Relaxed crystal structures

Rb2P2S6 (Immm), relaxed in HSE06+D3:
{"group": "Immm", "cell": {"a": 9.124, "b": 6.865, "c": 8.172}, "sites": [["Rb", "4j", 0.5, 0, 0.2639], ["P", "4e", 0.1599, 0, 0], ["S", "4i", 0, 0, 0.1898], ["S", "8n", 0.2708, 0.2457, 0]]}

RbPS2 (Imma), relaxed in HSE06+D3:
{"group": "Imma", "cell": {"a": 8.402, "b": 3.819, "c": 13.399}, "sites": [["Rb", "4e", 0, 0.75, 0.3055], ["P", "4e", 0, 0.25, 0.0507], ["S", "8i", 0.1995, 0.25, 0.1286]]}

NaPS2 (P21/m), relaxed in HSE06+D3:
{"group": "P2_1/m", "cell": {"a": 7.751, "b": 3.763, "c": 6.979, "beta": 118.16}, "sites": [["Na", "2e", 0.721, 0.75, 0.4156], ["P", "2e", 0.906, 0.25, -0.0124], ["S", "2e", 0.8749, 0.25, 0.2523], ["S", "2e", 0.6755, 0.25, 0.6949]]}

P2S (Cmcm), relaxed in HSE06+D3:
{"group": "Cmcm", "cell": {"a": 3.344, "b": 8.5, "c": 8.682}, "sites": [["P", "8f", 0, 0.1955, 0.0685], ["S", "4c", 0, 0.3619, 0.25]]}

NaPS3 (Pm), relaxed in r2SCAN+rVV10:
{"group": "Pm", "cell": {"a": 5.482, "b": 3.43, "c": 6.566, "beta": 120.19}, "sites": [["Na", "1b", 0.917, 0.5, 0.412], ["P", "1a", 0.1789, 0, 0.0181], ["S", "1a", 0.4691, 0, 0.3551], ["S", "1a", 0.2947, 0, 0.779], ["S", "1b", 0.8838, 0.5, -0.0498]]}

Ag3PS4 (I-42m), relaxed in HSE06+D3:
{"group": "I-42m", "cell": {"a": 5.601, "c": 10.669}, "sites": [["P", "2a", 0, 0, 0], ["Ag", "2b", 0, 0, 0.5], ["Ag", "4d", 0, 0.5, 0.25], ["S", "8i", 0.211, 0.211, 0.1099]]}

AgPS3 (C2/m), relaxed in HSE06+D3:
{"group": "C2/m", "cell": {"a": 11.159, "b": 6.801, "c": 6.689, "beta": 127.54}, "sites": [["Ag", "4h", 0, 0.2228, 0.5], ["P", "4i", 0.1563, 0, 0.2181], ["S", "4g", 0, 0.2271, 0], ["S", "4i", 0.2148, 0, 0.5669], ["S", "4i", 0.3195, 0, 0.1813]]}
